Relaxed crystal structures

SnS (Ama2), relaxed in HSE06+D3:
{"group": "Ama2", "cell": {"a": 4.012, "b": 11.242, "c": 4.025}, "sites": [["Sn", "4b", 0.25, 0.1219, 0.08], ["S", "4b", 0.25, 0.3495, 0.0506]]}

Sn2SbS2I3 (Cmc21), relaxed in HSE06+D3:
{"group": "Cmc2_1", "cell": {"a": 4.219, "b": 13.934, "c": 16.244}, "sites": [["Sn", "4a", 0, 0.3509, 0.988], ["Sn", "4a", 0, 0.3937, 0.5271], ["Sb", "4a", 0, 0.2859, 0.2351], ["S", "4a", 0, 0.212, 0.0989], ["S", "4a", 0, 0.2461, 0.4334], ["I", "4a", 0, 0.9231, 0.158], ["I", "4a", 0, 0.9581, 0.3968], ["I", "4a", 0, 0.6405, 0.2723]]}

Sn5W2S13 (P312), relaxed in HSE06+D3:
{"group": "P312", "cell": {"a": 6.295, "c": 25.376}, "sites": [["W", "1a", 0, 0, 0], ["W", "3j", 0.5002, 0.4998, 0], ["S", "2i", "2/3", "1/3", 0.0615], ["S", "6l", 0.1679, 0.3335, 0.0611], ["S", "6l", 0.3336, 0.0034, 0.1847], ["Sn", "2g", 0, 0, 0.2424], ["Sn", "2h", "1/3", "2/3", 0.2405], ["Sn", "2i", "2/3", "1/3", 0.2419], ["S", "6l", 0.662, -0.0022, 0.2992], ["Sn", "2g", 0, 0, 0.3977], ["S", "6l", 0.3699, 0, 0.4398], ["Sn", "1d", "1/3", "2/3", 0.5], ["Sn", "1f", "2/3", "1/3", 0.5]]}

Sn3W4S14 (P312), no spin, relaxed in HSE06+D3:
{"group": "P312", "cell": {"a": 6.251, "c": 12.318}, "sites": [["W", "1a", 0, 0, 0], ["W", "3j", 0.5002, 0.4998, 0], ["S", "2i", "2/3", "1/3", 0.1273], ["S", "6l", 0.1679, 0.3335, 0.1265], ["S", "6l", 0.3344, 0.0011, 0.3818], ["Sn", "1b", 0, 0, 0.5], ["Sn", "1d", "1/3", "2/3", 0.5], ["Sn", "1f", "2/3", "1/3", 0.5]]}

Sn3S5 (R3m), relaxed in HSE06+D3:
{"group": "R3m", "cell": {"a": 3.64, "c": 47.828}, "sites": [["S", "3a", 0, 0, 0.3333], ["Sn", "3a", 0, 0, 0.6967], ["S", "3a", 0, 0, 0.0604], ["S", "3a", 0, 0, 0.4528], ["Sn", "3a", 0, 0, 0.8162], ["S", "3a", 0, 0, 0.1801], ["Sn", "3a", 0, 0, 0.5772], ["S", "3a", 0, 0, 0.9411]]}

SnGeTeS (R3m), relaxed in HSE06+D3:
{"group": "R3m", "cell": {"a": 4.094, "c": 21.308}, "sites": [["Sn", "3a", 0, 0, 0], ["S", "3a", 0, 0, 0.7269], ["Ge", "3a", 0, 0, 0.4868], ["Te", "3a", 0, 0, 0.2244]]}

Sn2TeS (Pmc21), relaxed in r2SCAN+rVV10:
{"group": "Pmc2_1", "cell": {"a": 4.17, "b": 4.746, "c": 11.671}, "sites": [["Sn", "2a", 0, 0.8111, 0.129], ["S", "2a", 0, 0.752, 0.3497], ["Sn", "2b", 0.5, 0.5868, 0.8915], ["Te", "2b", 0.5, 0.7542, 0.6414]]}

Sn9W4S23 (P3), relaxed in HSE06+D3:
{"group": "P3", "cell": {"a": 6.274, "c": 22.589}, "sites": [["W", "1a", 0, 0, 0], ["W", "3d", 0.502, 0.5016, 0], ["S", "1c", "2/3", "1/3", 0.0692], ["S", "3d", 0.1695, 0.3335, 0.0688], ["S", "1c", "2/3", "1/3", 0.9307], ["S", "3d", 0.1695, 0.3335, 0.9312], ["S", "3d", 0.3368, 0.0033, 0.2074], ["Sn", "1a", 0, 0, 0.2709], ["Sn", "1b", "1/3", "2/3", 0.271], ["Sn", "1c", "2/3", "1/3", 0.2725], ["S", "3d", 0.6668, -0.0022, 0.3363], ["Sn", "3d", 0.3354, 0.002, 0.4716], ["S", "1a", 0, 0, 0.536], ["S", "1b", "1/3", "2/3", 0.5361], ["S", "1c", "2/3", "1/3", 0.5374], ["S", "3d", 0.6667, -0.0021, 0.6641], ["Sn", "1a", 0, 0, 0.7287], ["Sn", "1b", "1/3", "2/3", 0.7286], ["Sn", "1c", "2/3", "1/3", 0.7272], ["S", "3d", 0.3367, 0.0033, 0.7926]]}

Sn9W4Se4S19 (P3), relaxed in HSE06+D3:
{"group": "P3", "cell": {"a": 6.329, "c": 22.608}, "sites": [["W", "1a", 0, 0, 0], ["W", "3d", 0.5024, 0.5018, 0], ["S", "1c", "2/3", "1/3", 0.0683], ["S", "3d", 0.1698, 0.3335, 0.0678], ["Se", "1c", "2/3", "1/3", 0.9241], ["Se", "3d", 0.1697, 0.3335, 0.9246], ["S", "3d", 0.3373, 0.0038, 0.2051], ["Sn", "1a", 0, 0, 0.2678], ["Sn", "1b", "1/3", "2/3", 0.2679], ["Sn", "1c", "2/3", "1/3", 0.2697], ["S", "3d", 0.6668, -0.0026, 0.3329], ["Sn", "3d", 0.3361, 0.0026, 0.4651], ["S", "1a", 0, 0, 0.5288], ["S", "1b", "1/3", "2/3", 0.5289], ["S", "1c", "2/3", "1/3", 0.5306], ["S", "3d", 0.6669, -0.0022, 0.6559], ["Sn", "1a", 0, 0, 0.7199], ["Sn", "1b", "1/3", "2/3", 0.7197], ["Sn", "1c", "2/3", "1/3", 0.7182], ["S", "3d", 0.337, 0.0034, 0.7832]]}
